Relaxed point defects in Ge2GaSe2Al (R3m)

Each is one defect in a periodic cell, named by the atoms that it adds and removes. Nearby atoms may have rearranged, and its site needn't be the most stable one. Unless it was free, the lattice is the bulk crystal's, which may come from another functional.

One Se vacancy (Al8Ga8Ge16Se15, charge -1, atomic moments summing to 0.5 μB), relaxed in r2SCAN+rVV10:
47
Lattice="1.9314 -10.0358 0 -9.6569 -3.3453 0 0 -4.4604 -11.2036" pbc="T T T"
Se -7.757 -15.626 -9.614
Se -3.879 -15.591 -9.579
Se -5.788 -12.225 -9.615
Se -1.928 -12.246 -9.59
Se -7.739 -8.903 -9.58
Se -3.894 -8.882 -9.555
Se -0.015 -8.89 -9.612
Se -1.959 -5.54 -9.528
Al -7.721 -13.374 -8.592
Al -3.868 -13.357 -8.529
Al -0.011 -13.344 -8.461
Al -5.82 -10.024 -8.485
Al -1.937 -10.007 -8.531
Al -7.742 -6.677 -8.52
Al -3.888 -6.666 -8.474
Al -0.009 -6.678 -8.51
Ge -7.728 -13.378 -6.157
Ge -3.877 -13.363 -6.071
Ge -1.929 -10.029 -6.085
Ge -7.746 -6.682 -6.062
Ge -0.001 -6.698 -6.069
Ge -5.828 -10.047 -6.019
Ge -3.89 -6.678 -6.014
Ge -1.94 -3.309 -5.999
Ge -5.811 -14.482 -5.186
Ge -3.859 -11.137 -5.169
Ge -5.827 -7.811 -5.151
Ge -1.936 -7.807 -5.168
Ge -0.008 -4.469 -5.162
Ge -7.753 -11.199 -5.14
Ge 0.021 -11.093 -5.144
Ge -3.881 -4.435 -5.15
Ga -7.993 -11.61 -2.714
Ga -3.826 -11.139 -2.738
Ga 0.251 -10.689 -2.717
Ga -5.843 -7.903 -2.722
Ga -1.764 -7.912 -2.69
Ga -7.69 -4.49 -2.747
Ga 0.003 -4.508 -2.731
Ga -3.813 -4.393 -2.722
Se -5.748 -12.318 -1.665
Se -7.81 -9.15 -1.697
Se -5.763 -5.607 -1.662
Se 0.047 -2.247 -1.668
Se -3.708 -2.051 -1.712
Se -3.877 -8.933 -1.644
Se -1.934 -5.574 -1.642

One Se vacancy (Al8Ga8Ge16Se15, charge -3, atomic moments summing to 0.6 μB), relaxed in r2SCAN+rVV10:
47
Lattice="1.9314 -10.0358 0 -9.6569 -3.3453 0 0 -4.4604 -11.2036" pbc="T T T"
Se -7.762 -15.604 -9.614
Se -3.902 -15.576 -9.625
Se -5.803 -12.228 -9.611
Se -1.938 -12.247 -9.601
Se -7.74 -8.896 -9.587
Se -3.885 -8.887 -9.602
Se -0.018 -8.889 -9.608
Se -1.955 -5.528 -9.573
Al -7.74 -13.358 -8.539
Al -3.878 -13.357 -8.533
Al -0.016 -13.343 -8.461
Al -5.807 -10.014 -8.491
Al -1.941 -10.002 -8.516
Al -7.746 -6.668 -8.53
Al -3.895 -6.659 -8.525
Al -0.017 -6.677 -8.5
Ge -7.764 -13.359 -6.114
Ge -3.882 -13.368 -6.078
Ge -1.939 -9.998 -6.09
Ge -7.75 -6.681 -6.074
Ge -3.864 -6.687 -6.08
Ge -0.036 -6.713 -6.078
Ge -5.838 -10.044 -6.039
Ge -1.944 -3.28 -6.006
Ge -5.827 -14.478 -5.187
Ge -3.861 -11.134 -5.176
Ge -5.806 -7.796 -5.178
Ge -3.877 -4.453 -5.175
Ge -0.017 -4.477 -5.171
Ge -7.767 -11.166 -5.102
Ge -0.016 -11.077 -5.081
Ge -1.958 -7.8 -5.082
Ga -3.823 -11.183 -2.729
Ga -5.804 -7.896 -2.741
Ga -7.706 -4.491 -2.739
Ga 0.029 -4.5 -2.724
Ga -3.804 -4.433 -2.738
Ga -8.125 -11.595 -2.635
Ga 0.17 -10.557 -2.604
Ga -1.457 -8.098 -2.591
Se -5.728 -12.326 -1.68
Se -7.736 -9.04 -1.696
Se -3.865 -8.951 -1.708
Se -5.755 -5.616 -1.69
Se -1.92 -5.586 -1.697
Se 0.063 -2.276 -1.682
Se -3.771 -2.183 -1.709

One interstitial Ga atom (Al8Ga9Ge16Se16, charge +3), loosely relaxed in r2SCAN+rVV10:
49
Lattice="1.9314 -10.0358 0 -9.6569 -3.3453 0 0 -4.4604 -11.2036" pbc="T T T"
Se -7.72 -15.61 -9.592
Se -5.723 -12.221 -9.646
Se -1.917 -12.244 -9.588
Se -7.744 -8.919 -9.555
Se -3.918 -8.853 -9.632
Se 0.011 -8.886 -9.596
Se -3.871 -15.603 -9.543
Se -1.939 -5.61 -9.22
Al -7.644 -13.339 -8.631
Al -1.98 -9.972 -8.608
Al -3.848 -13.358 -8.511
Al 0.006 -13.228 -8.467
Al -5.784 -10.037 -8.523
Al -7.742 -6.692 -8.487
Al -4.027 -6.768 -8.379
Al 0.153 -6.782 -8.388
Ge -7.639 -13.352 -6.178
Ge -2.011 -10.001 -6.164
Ge -3.872 -13.385 -6.041
Ge -5.8 -10.039 -6.039
Ge -7.707 -6.711 -6.021
Ge -1.926 -3.437 -6.05
Ge -3.88 -6.719 -5.926
Ge 0.011 -6.718 -5.94
Ge 0.007 -11.135 -5.578
Ge -5.799 -14.517 -5.177
Ge -3.856 -11.162 -5.181
Ge -7.7 -11.193 -5.142
Ge -5.815 -7.844 -5.087
Ge -1.92 -7.849 -5.136
Ge -3.886 -4.46 -5.149
Ge 0.025 -4.468 -5.139
Ga 0.012 -11.136 -3.237
Ga -7.604 -11.169 -2.703
Ga -3.932 -11.067 -2.748
Ga -2.055 -7.871 -2.704
Ga -5.867 -7.831 -2.667
Ga -3.856 -4.631 -2.724
Ga -0.039 -4.644 -2.719
Ga -7.614 -4.39 -2.749
Se -3.738 -2.202 -1.837
Se -0.098 -2.209 -1.821
Se 0.014 -9.093 -1.74
Se -1.946 -5.676 -1.554
Se -5.814 -5.597 -1.559
Se -5.726 -12.282 -1.545
Se -7.763 -8.99 -1.538
Se -3.916 -8.944 -1.541
Ga -1.925 -1.221 -0.417

One interstitial Ga atom (Al8Ga9Ge16Se16, charge -1), loosely relaxed in r2SCAN+rVV10:
49
Lattice="1.9314 -10.0358 0 -9.6569 -3.3453 0 0 -4.4604 -11.2036" pbc="T T T"
Se -1.914 -12.198 -9.762
Se -3.925 -15.683 -9.726
Se -7.575 -15.492 -9.706
Se 0.101 -8.772 -9.68
Se -1.864 -5.6 -9.711
Se -5.641 -12.199 -9.564
Se -7.677 -8.883 -9.57
Se -3.789 -8.868 -9.544
Al -3.655 -13.527 -8.565
Al -7.592 -13.28 -8.65
Al -1.77 -10.02 -8.594
Al -7.746 -6.63 -8.591
Al -3.868 -6.568 -8.6
Al 0.018 -6.615 -8.587
Al -5.7 -9.993 -8.545
Al -1.088 -14.09 -8.135
Ga 0.213 -11.67 -7.915
Ge -3.886 -13.378 -6.108
Ge -7.703 -13.349 -6.126
Ge -5.788 -9.994 -6.083
Ge -1.939 -9.998 -6.11
Ge -3.863 -6.654 -6.119
Ge -0.017 -6.672 -6.118
Ge -7.73 -6.649 -6.118
Ge -1.958 -3.332 -5.92
Ge -5.8 -14.481 -5.168
Ge -7.729 -11.115 -5.215
Ge -3.857 -11.145 -5.218
Ge -5.798 -7.761 -5.202
Ge -1.941 -7.775 -5.191
Ge 0.036 -4.458 -5.191
Ge -0.002 -11.063 -5.096
Ge -3.934 -4.464 -5.096
Ga -3.867 -11.155 -2.798
Ga -7.74 -11.145 -2.786
Ga -5.812 -7.769 -2.779
Ga -1.932 -7.797 -2.764
Ga -0.003 -4.452 -2.752
Ga 0 -11.116 -2.672
Ga -7.736 -4.467 -2.746
Ga -3.889 -4.47 -2.674
Se -5.802 -12.255 -1.676
Se -7.715 -8.916 -1.659
Se -3.874 -8.92 -1.691
Se 0.006 -8.876 -1.604
Se -5.825 -5.582 -1.577
Se -1.923 -5.574 -1.621
Se -3.879 -2.211 -1.622
Se -0.007 -2.232 -1.609

One interstitial Ga atom (Al8Ga9Ge16Se16, charge -3), loosely relaxed in r2SCAN+rVV10:
49
Lattice="1.9314 -10.0358 0 -9.6569 -3.3453 0 0 -4.4604 -11.2036" pbc="T T T"
Se -7.847 -15.558 -9.672
Se -5.767 -12.21 -9.748
Se -3.785 -9 -9.72
Se -7.667 -8.857 -9.703
Se -1.947 -12.344 -9.566
Se 0.026 -8.873 -9.583
Se -4.245 -15.548 -9.324
Se -1.533 -5.48 -9.279
Al -3.844 -6.584 -9.027
Al -7.652 -13.341 -8.663
Al -5.762 -9.99 -8.71
Al -1.912 -10.087 -8.558
Al -3.959 -13.335 -8.475
Al -8.005 -6.714 -8.458
Al 0.026 -13.322 -8.424
Al 0.28 -6.688 -8.4
Ge -3.862 -6.661 -6.468
Ge -5.819 -10.029 -6.29
Ge -7.664 -13.368 -6.233
Ge -1.928 -10.096 -6.124
Ge -3.868 -13.373 -6.047
Ge 0.065 -6.751 -5.987
Ge -7.838 -6.745 -6.04
Ge -1.955 -3.31 -6.003
Ge -5.755 -7.794 -5.427
Ge -2.002 -7.817 -5.366
Ge -3.947 -11.108 -5.255
Ge -5.813 -14.519 -5.224
Ge -7.619 -11.195 -5.208
Ge 0.097 -11.074 -5.218
Ge -3.87 -4.562 -5.237
Ge -0.067 -4.516 -5.104
Ga -5.769 -7.881 -2.985
Ga -1.947 -7.89 -2.917
Ga -7.689 -11.25 -2.813
Ga -3.882 -11.219 -2.848
Ga -0.02 -11.224 -2.819
Ga -3.877 -4.602 -2.767
Ga -7.76 -4.513 -2.791
Ga -0.055 -4.515 -2.706
Ga -3.892 -2.359 -2.104
Se -7.675 -8.992 -1.801
Se -3.909 -8.931 -1.796
Se 0.014 -8.93 -1.79
Se -5.857 -5.749 -1.786
Se -5.83 -12.335 -1.661
Se -1.924 -5.769 -1.68
Se 0.029 -2.278 -1.649
Se -1.871 -11.249 -0.045

One interstitial Ga atom (Al8Ga9Ge16Se16, charge +2, atomic moments summing to 0.7 μB), relaxed in r2SCAN+rVV10:
49
Lattice="1.9314 -10.0358 0 -9.6569 -3.3453 0 0 -4.4604 -11.2036" pbc="T T T"
Se -5.744 -12.238 -9.651
Se -7.727 -15.621 -9.591
Se -3.865 -15.615 -9.581
Se -1.905 -12.259 -9.6
Se -7.751 -8.923 -9.582
Se -3.896 -8.875 -9.648
Se 0.017 -8.894 -9.603
Se -1.928 -5.627 -8.97
Al -7.661 -13.356 -8.61
Al -5.788 -10.034 -8.556
Al -1.959 -9.992 -8.6
Al -3.847 -13.37 -8.541
Al -7.733 -6.698 -8.507
Al 0.007 -13.227 -8.424
Al -4.045 -6.794 -8.38
Al 0.176 -6.801 -8.362
Ge -7.655 -13.36 -6.157
Ge -1.994 -10.008 -6.154
Ge -3.871 -13.382 -6.08
Ge -5.803 -10.028 -6.081
Ge -7.703 -6.711 -6.042
Ge -3.914 -6.723 -5.95
Ge -1.927 -3.384 -6.012
Ge 0.041 -6.733 -5.931
Ge 0.005 -11.109 -5.457
Ge -5.788 -14.514 -5.198
Ge -3.871 -11.156 -5.215
Ge -1.936 -7.829 -5.171
Ge -3.889 -4.463 -5.178
Ge 0.026 -4.47 -5.159
Ge -7.667 -11.197 -5.132
Ge -5.825 -7.853 -5.082
Ga 0.016 -11.127 -3.115
Ga -3.935 -11.105 -2.787
Ga -3.876 -4.597 -2.761
Ga -7.653 -4.428 -2.772
Ga -7.606 -11.166 -2.714
Ga -5.856 -7.854 -2.668
Ga -2.029 -7.841 -2.747
Ga -0.013 -4.597 -2.74
Se -3.805 -2.225 -1.856
Se 0.013 -8.99 -1.767
Se -0.052 -2.227 -1.808
Se -5.733 -12.305 -1.566
Se -3.891 -8.958 -1.582
Se -5.814 -5.608 -1.598
Se -1.948 -5.642 -1.605
Se -7.758 -8.989 -1.546
Ga -1.961 -1.165 -0.278

One interstitial Ga atom (Al8Ga9Ge16Se16, charge -2, atomic moments summing to 0.6 μB), loosely relaxed in r2SCAN+rVV10:
49
Lattice="1.9314 -10.0358 0 -9.6569 -3.3453 0 0 -4.4604 -11.2036" pbc="T T T"
Se -5.782 -12.231 -9.704
Se -3.804 -9.017 -9.719
Se -7.68 -8.868 -9.69
Se -7.828 -15.567 -9.648
Se -1.944 -12.34 -9.579
Se 0.014 -8.896 -9.605
Se -1.596 -5.494 -9.362
Se -4.196 -15.544 -9.334
Al -3.843 -6.629 -8.989
Al -5.77 -10.003 -8.681
Al -7.681 -13.349 -8.627
Al -1.918 -10.085 -8.565
Al -3.939 -13.324 -8.469
Al -7.962 -6.718 -8.469
Al 0.014 -13.335 -8.445
Al 0.224 -6.708 -8.448
Ge -3.866 -6.7 -6.446
Ge -5.831 -10.038 -6.256
Ge -7.692 -13.381 -6.187
Ge -1.929 -10.093 -6.125
Ge -3.861 -13.384 -6.04
Ge -7.819 -6.74 -6.047
Ge 0.049 -6.745 -6.025
Ge -1.954 -3.341 -6.014
Ge -5.76 -7.805 -5.396
Ge -1.992 -7.822 -5.352
Ge -3.938 -11.118 -5.262
Ge -3.869 -4.592 -5.254
Ge -5.812 -14.519 -5.225
Ge -7.654 -11.192 -5.207
Ge 0.059 -11.119 -5.207
Ge -0.05 -4.519 -5.128
Ga -5.774 -7.847 -2.959
Ga -3.864 -11.126 -2.854
Ga -1.943 -7.863 -2.907
Ga -7.661 -11.214 -2.806
Ga 0.012 -11.135 -2.79
Ga -3.851 -4.644 -2.796
Ga -7.739 -4.487 -2.797
Ga -0.041 -4.506 -2.728
Ga -3.881 -2.384 -2.16
Se -7.672 -8.964 -1.783
Se -3.902 -8.889 -1.768
Se 0.032 -8.886 -1.767
Se -5.842 -5.712 -1.764
Se -5.778 -12.304 -1.677
Se -1.906 -5.743 -1.675
Se 0.024 -2.26 -1.669
Se -1.954 -11.352 -0.094

One interstitial Al atom (Al9Ga8Ge16Se16, charge +3), loosely relaxed in r2SCAN+rVV10:
49
Lattice="1.9314 -10.0358 0 -9.6569 -3.3453 0 0 -4.4604 -11.2036" pbc="T T T"
Se -3.836 -8.91 -9.651
Se -7.646 -15.54 -9.571
Se -3.963 -15.548 -9.553
Se -5.789 -12.342 -9.568
Se -1.94 -12.264 -9.58
Se -7.742 -8.855 -9.572
Se 0.037 -8.9 -9.581
Se -1.911 -5.546 -9.634
Al -5.78 -9.956 -8.591
Al -3.797 -6.704 -8.601
Al -0.04 -13.406 -8.521
Al -1.904 -10.02 -8.544
Al -0.001 -6.673 -8.519
Al -7.749 -13.344 -8.434
Al -3.829 -13.345 -8.431
Al -7.745 -6.691 -8.404
Ge -5.789 -10.063 -6.125
Ge -1.913 -10.047 -6.083
Ge -3.879 -6.661 -6.118
Ge -7.735 -13.4 -5.999
Ge -3.849 -13.391 -5.996
Ge -7.731 -6.67 -5.953
Ge -0.027 -6.69 -6.043
Ge -1.894 -3.333 -6.022
Ge -5.769 -7.828 -5.253
Ge -7.727 -11.147 -5.236
Ge -3.851 -11.141 -5.224
Ge -1.976 -7.823 -5.212
Ge -3.832 -4.467 -5.166
Ge -5.79 -14.462 -5.101
Ge -0.009 -11.152 -5.128
Ge 0.02 -4.485 -5.123
Ga -7.767 -11.192 -2.836
Ga -3.801 -11.193 -2.823
Ga -5.752 -7.793 -2.838
Ga -1.83 -7.742 -2.754
Ga -0.035 -11.157 -2.704
Ga -7.742 -4.634 -2.676
Ga -3.865 -4.483 -2.728
Ga -0.13 -4.408 -2.677
Se -7.62 -8.985 -1.658
Se -5.788 -12.179 -1.646
Se -3.937 -9.004 -1.609
Se 0.019 -8.913 -1.61
Se -5.77 -5.645 -1.598
Se -3.889 -2.26 -1.604
Se -1.951 -5.605 -1.549
Se -0.038 -2.238 -1.529
Al -5.791 -10.07 -0.174

One interstitial Al atom (Al9Ga8Ge16Se16, charge -1), loosely relaxed in r2SCAN+rVV10:
49
Lattice="1.9314 -10.0358 0 -9.6569 -3.3453 0 0 -4.4604 -11.2036" pbc="T T T"
Se -2.028 -12.433 -9.682
Se -5.716 -12.253 -9.665
Se 0.032 -8.957 -9.667
Se -7.652 -8.788 -9.713
Se -7.74 -15.727 -9.644
Se -3.85 -15.644 -9.534
Se -3.777 -8.977 -9.529
Se -1.877 -5.692 -9.543
Al -0.049 -13.482 -8.612
Al -5.799 -10.006 -8.599
Al -7.751 -6.678 -8.554
Al -3.916 -13.405 -8.545
Al -1.791 -10.26 -8.525
Al -3.811 -6.765 -8.522
Al 0.243 -6.741 -8.544
Al -7.574 -11.932 -8.033
Al 0.69 -10.971 -7.976
Ge -3.901 -13.389 -6.075
Ge -5.816 -10.05 -6.105
Ge -2 -10.071 -6.071
Ge -7.774 -6.73 -6.084
Ge -3.894 -6.702 -6.055
Ge -0.043 -6.692 -6.088
Ge -1.958 -3.37 -6.115
Ge -7.77 -13.379 -5.91
Ge -5.799 -14.548 -5.167
Ge -5.829 -7.824 -5.174
Ge -1.957 -7.837 -5.185
Ge -3.895 -4.465 -5.173
Ge -0.042 -4.48 -5.152
Ge -3.914 -11.179 -5.136
Ge -0.097 -11.2 -5.088
Ge -7.762 -11.088 -5.09
Ga -1.966 -7.853 -2.764
Ga -3.918 -11.206 -2.716
Ga -0.056 -11.201 -2.652
Ga -7.756 -11.15 -2.661
Ga -5.853 -7.834 -2.748
Ga -7.781 -4.489 -2.727
Ga -3.905 -4.476 -2.745
Ga -0.024 -4.486 -2.726
Se -3.909 -8.955 -1.65
Se -1.964 -5.617 -1.652
Se -5.846 -12.31 -1.575
Se -7.754 -8.92 -1.563
Se -0.047 -8.945 -1.595
Se -5.83 -5.6 -1.636
Se -3.924 -2.283 -1.559
Se -0.03 -2.268 -1.578

One interstitial Al atom (Al9Ga8Ge16Se16, charge -3), loosely relaxed in r2SCAN+rVV10:
49
Lattice="1.9314 -10.0358 0 -9.6569 -3.3453 0 0 -4.4604 -11.2036" pbc="T T T"
Se -2.007 -12.281 -9.765
Se 0.041 -8.736 -9.763
Se -7.598 -15.671 -9.74
Se -1.986 -5.485 -9.571
Se -3.832 -15.567 -9.499
Se -5.873 -12.295 -9.486
Se -7.654 -8.9 -9.544
Se -3.726 -8.959 -9.393
Al -3.863 -13.285 -8.588
Al -0.033 -6.611 -8.615
Al -8.175 -13.608 -8.453
Al -5.701 -10.088 -8.536
Al -7.698 -6.672 -8.548
Al -3.805 -6.704 -8.502
Al 0.013 -12.553 -8.369
Al -1.391 -10.256 -8.439
Ge -0.009 -6.643 -6.156
Ge -3.781 -13.319 -6.143
Ge -5.749 -10.052 -6.089
Ge -7.709 -6.664 -6.095
Ge -3.828 -6.652 -6.062
Ge -7.752 -13.396 -6.033
Ge -1.813 -10.036 -6.01
Ge -1.902 -3.241 -6.005
Ge -5.71 -14.442 -5.262
Ge -7.737 -11.124 -5.255
Ge -3.784 -11.126 -5.162
Ge -5.769 -7.812 -5.234
Ge -1.899 -7.785 -5.177
Ge -3.825 -4.415 -5.162
Ge 0.017 -4.437 -5.189
Ge 0.061 -11.115 -4.888
Ga -7.869 -11.174 -2.857
Ga -7.543 -4.459 -2.859
Ga -5.802 -7.909 -2.829
Ga 0.072 -4.379 -2.759
Ga -3.923 -11.217 -2.728
Ga -1.938 -7.637 -2.742
Ga -3.931 -4.466 -2.722
Ga -0.01 -11.224 -2.438
Se -5.962 -12.269 -1.783
Se -7.714 -8.983 -1.708
Se -3.845 -8.959 -1.729
Se -5.729 -5.765 -1.704
Se -9.304 -5.545 -1.687
Se -0.043 -8.804 -1.635
Se -1.9 -5.284 -1.513
Se -4.737 -2.711 -1.18
Al -2.323 -2.695 -0.511

One interstitial Al atom (Al9Ga8Ge16Se16, charge +2, atomic moments summing to 0.5 μB), loosely relaxed in r2SCAN+rVV10:
49
Lattice="1.9314 -10.0358 0 -9.6569 -3.3453 0 0 -4.4604 -11.2036" pbc="T T T"
Se -7.696 -15.58 -9.55
Se -5.791 -12.294 -9.553
Se -1.937 -12.264 -9.577
Se -7.722 -8.872 -9.572
Se -3.836 -8.903 -9.617
Se 0.023 -8.899 -9.582
Se -1.919 -5.553 -9.617
Se -3.898 -15.579 -9.536
Al -7.748 -13.355 -8.46
Al -3.834 -13.353 -8.451
Al -0.042 -13.408 -8.504
Al -5.771 -9.965 -8.549
Al -1.907 -10.026 -8.533
Al -3.801 -6.701 -8.548
Al 0.007 -6.667 -8.527
Al -7.735 -6.692 -8.436
Ge -5.789 -10.051 -6.093
Ge -1.916 -10.039 -6.073
Ge -3.861 -6.675 -6.082
Ge -0.015 -6.687 -6.06
Ge -7.739 -13.396 -6.02
Ge -3.85 -13.39 -6.009
Ge -7.731 -6.68 -5.99
Ge -1.931 -3.342 -6.036
Ge -7.728 -11.149 -5.221
Ge -3.851 -11.144 -5.207
Ge -5.774 -7.817 -5.225
Ge -1.943 -7.818 -5.189
Ge 0.002 -4.474 -5.155
Ge -5.794 -14.475 -5.135
Ge -0.009 -11.159 -5.143
Ge -3.848 -4.474 -5.147
Ga -7.773 -11.188 -2.816
Ga -3.799 -11.191 -2.801
Ga -5.766 -7.789 -2.815
Ga -1.836 -7.751 -2.756
Ga -0.021 -11.159 -2.721
Ga -7.742 -4.595 -2.713
Ga -3.873 -4.484 -2.72
Ga -0.105 -4.418 -2.723
Se -5.79 -12.217 -1.654
Se -7.681 -8.956 -1.677
Se -3.892 -8.97 -1.635
Se 0.012 -8.927 -1.606
Se -5.792 -5.625 -1.601
Se -1.94 -5.596 -1.57
Se -3.867 -2.257 -1.602
Se -0.024 -2.245 -1.567
Al -5.794 -10.058 -0.173

One interstitial Al atom (Al9Ga8Ge16Se16, charge -2, atomic moments summing to 0.4 μB), loosely relaxed in r2SCAN+rVV10:
49
Lattice="1.9314 -10.0358 0 -9.6569 -3.3453 0 0 -4.4604 -11.2036" pbc="T T T"
Se 0.061 -8.756 -9.756
Se -7.617 -15.675 -9.726
Se -2.004 -12.271 -9.728
Se -2.014 -5.608 -9.67
Se -7.663 -8.898 -9.554
Se -3.836 -15.566 -9.496
Se -5.89 -12.309 -9.485
Se -3.739 -8.975 -9.39
Al -3.868 -13.288 -8.578
Al -0.028 -6.627 -8.635
Al -8.109 -13.572 -8.467
Al -5.724 -10.095 -8.539
Al -7.705 -6.669 -8.549
Al -3.835 -6.728 -8.494
Al -1.42 -10.211 -8.423
Al 0.015 -12.436 -8.311
Ge -0.006 -6.635 -6.163
Ge -3.794 -13.313 -6.133
Ge -5.752 -10.049 -6.086
Ge -7.696 -6.655 -6.099
Ge -7.748 -13.397 -6.03
Ge -1.822 -10.024 -5.979
Ge -3.833 -6.649 -6.045
Ge -1.905 -3.271 -6.004
Ge -5.714 -14.441 -5.251
Ge -7.738 -11.125 -5.258
Ge -3.792 -11.12 -5.156
Ge -5.773 -7.814 -5.224
Ge -1.892 -7.763 -5.171
Ge -3.842 -4.41 -5.163
Ge 0.036 -4.432 -5.204
Ge 0.057 -11.137 -4.914
Ga -7.845 -11.158 -2.855
Ga -5.8 -7.91 -2.815
Ga -7.527 -4.455 -2.849
Ga 0.1 -4.396 -2.784
Ga -3.924 -11.183 -2.724
Ga -1.902 -7.719 -2.739
Ga -3.958 -4.492 -2.73
Ga 0.084 -11.217 -2.485
Se -5.946 -12.255 -1.766
Se -7.707 -8.98 -1.687
Se -3.831 -8.938 -1.687
Se -5.742 -5.774 -1.674
Se -9.291 -5.558 -1.694
Se -0.009 -8.827 -1.612
Se -1.901 -5.323 -1.584
Se -4.762 -2.73 -1.165
Al -2.429 -2.58 -0.581

One interstitial Ge atom (Al8Ga8Ge17Se16, charge +2), relaxed in r2SCAN+rVV10:
49
Lattice="1.9314 -10.0358 0 -9.6569 -3.3453 0 0 -4.4604 -11.2036" pbc="T T T"
Se -1.944 -12.255 -9.576
Se -7.72 -8.869 -9.569
Se -3.84 -8.904 -9.611
Se 0.021 -8.898 -9.591
Se -1.917 -5.549 -9.619
Se -7.727 -15.592 -9.514
Se -3.875 -15.591 -9.493
Se -5.791 -12.272 -9.508
Al -7.762 -13.354 -8.452
Al -0.059 -13.408 -8.499
Al -5.777 -9.951 -8.533
Al -1.904 -10.018 -8.532
Al -3.783 -6.708 -8.538
Al 0.008 -6.669 -8.533
Al -3.826 -13.352 -8.436
Al -7.74 -6.692 -8.424
Ge -5.788 -10.058 -6.083
Ge -1.912 -10.037 -6.074
Ge -3.852 -6.677 -6.08
Ge -0.014 -6.675 -6.072
Ge -7.746 -13.396 -6.017
Ge -3.845 -13.391 -5.999
Ge -7.736 -6.681 -5.982
Ge -1.942 -3.343 -6.04
Ge -7.736 -11.148 -5.226
Ge -3.843 -11.144 -5.206
Ge -5.773 -7.817 -5.237
Ge -1.932 -7.816 -5.194
Ge -0.011 -4.468 -5.154
Ge -5.796 -14.471 -5.143
Ge -0.013 -11.163 -5.141
Ge -3.848 -4.48 -5.137
Ga -7.772 -11.191 -2.824
Ga -3.787 -11.202 -2.806
Ga -5.771 -7.792 -2.831
Ga -1.813 -7.742 -2.773
Ga -0.026 -11.167 -2.721
Ga -7.741 -4.605 -2.729
Ga -3.868 -4.49 -2.715
Ga -0.132 -4.411 -2.732
Se -5.787 -12.253 -1.695
Se -3.852 -8.954 -1.684
Se -7.716 -8.94 -1.718
Se 0.015 -8.934 -1.613
Se -5.795 -5.629 -1.612
Se -1.94 -5.605 -1.561
Se -3.864 -2.266 -1.594
Se -0.023 -2.246 -1.572
Ge -5.776 -10.036 -0.158

One interstitial Ge atom (Al8Ga8Ge17Se16, charge -2), loosely relaxed in r2SCAN+rVV10:
49
Lattice="1.9314 -10.0358 0 -9.6569 -3.3453 0 0 -4.4604 -11.2036" pbc="T T T"
Se -0.891 -12.9 -11.079
Se -3.81 -15.572 -9.686
Se -5.864 -12.243 -9.661
Se -3.864 -8.895 -9.678
Se -7.501 -15.561 -9.605
Se 0.035 -8.984 -9.58
Se -7.693 -8.918 -9.568
Se -1.807 -5.78 -9.598
Al 0.055 -13.407 -8.927
Al -5.742 -10.039 -8.576
Al -3.839 -6.675 -8.625
Al -4.116 -13.452 -8.465
Al -7.698 -13.409 -8.489
Se -2.162 -12.162 -8.494
Al 0.082 -6.784 -8.468
Al -7.602 -6.67 -8.523
Al -1.975 -9.815 -8.415
Ge -1.874 -3.379 -6.371
Ge -3.88 -6.681 -6.199
Ge -5.76 -10.05 -6.135
Ge -7.7 -6.696 -6.073
Ge -7.709 -13.397 -6.033
Ge -3.97 -13.431 -6.027
Ge -1.901 -9.942 -5.986
Ge 0.056 -6.736 -6.028
Ge -3.826 -4.436 -5.363
Ge 0.011 -11.249 -5.256
Ge -0.007 -4.465 -5.259
Ge -3.836 -11.159 -5.222
Ge -5.76 -7.822 -5.239
Ge -1.976 -7.705 -5.171
Ge -5.831 -14.553 -5.071
Ge -7.637 -11.165 -5.135
Ga -3.804 -4.462 -2.924
Ga -3.839 -11.166 -2.799
Ga 0.016 -11.221 -2.801
Ga -5.761 -7.85 -2.828
Ga -1.9 -7.782 -2.796
Ga 0.008 -4.488 -2.825
Ga -7.64 -11.17 -2.708
Ga -7.749 -4.512 -2.679
Ge 0.054 -8.961 -1.979
Se -5.716 -5.609 -1.761
Se -7.684 -8.901 -1.708
Se -3.875 -8.931 -1.71
Se -1.946 -5.529 -1.711
Se -3.858 -2.304 -1.736
Se -5.69 -12.304 -1.625
Se 0.012 -2.335 -1.629

One interstitial Ge atom (Al8Ga8Ge17Se16, charge -4), loosely relaxed in r2SCAN+rVV10:
49
Lattice="1.9314 -10.0358 0 -9.6569 -3.3453 0 0 -4.4604 -11.2036" pbc="T T T"
Se -7.537 -15.544 -9.697
Se -2.025 -12.34 -9.68
Se -3.866 -15.542 -9.633
Se -7.557 -8.861 -9.572
Se -0.052 -8.62 -9.611
Se -6.003 -12.357 -9.417
Se -3.709 -9.203 -9.291
Al -3.612 -6.664 -9.081
Se -1.676 -5.035 -9.101
Al -3.94 -13.334 -8.617
Al -7.66 -6.62 -8.583
Al -5.729 -10.156 -8.517
Al 0.114 -6.474 -8.495
Al -8.276 -13.591 -8.35
Al -1.443 -10.307 -8.397
Al 0.071 -12.629 -8.323
Ge -3.804 -6.714 -6.479
Ge -3.818 -13.35 -6.175
Ge -5.823 -10.077 -6.098
Ge -7.7 -6.674 -6.121
Ge 0.054 -6.66 -6.067
Ge -7.847 -13.445 -5.883
Ge -1.798 -10.078 -5.948
Ge -1.936 -3.174 -5.901
Ge -5.698 -7.8 -5.36
Ge -3.838 -4.549 -5.359
Ge -1.949 -7.769 -5.304
Ge -5.735 -14.463 -5.247
Ge -3.832 -11.136 -5.229
Ge 0.014 -4.416 -5.187
Ge -7.728 -11.167 -5.132
Ge -0.034 -11.136 -4.621
Ga -5.757 -7.909 -2.935
Ga -1.941 -7.674 -2.863
Ga -3.935 -4.638 -2.946
Ga -3.967 -11.214 -2.818
Ga -7.8 -11.141 -2.757
Ga -7.573 -4.516 -2.841
Ga 0.076 -4.377 -2.774
Ga -0.048 -11.088 -2.094
Se -3.82 -8.982 -1.775
Se -5.917 -12.299 -1.712
Se -7.648 -8.925 -1.721
Se -5.718 -5.821 -1.738
Se -1.938 -5.435 -1.71
Se -9.345 -5.567 -1.647
Se -0.038 -8.594 -1.542
Se -4.655 -2.807 -1.522
Ge -2.587 -2.538 -0.242
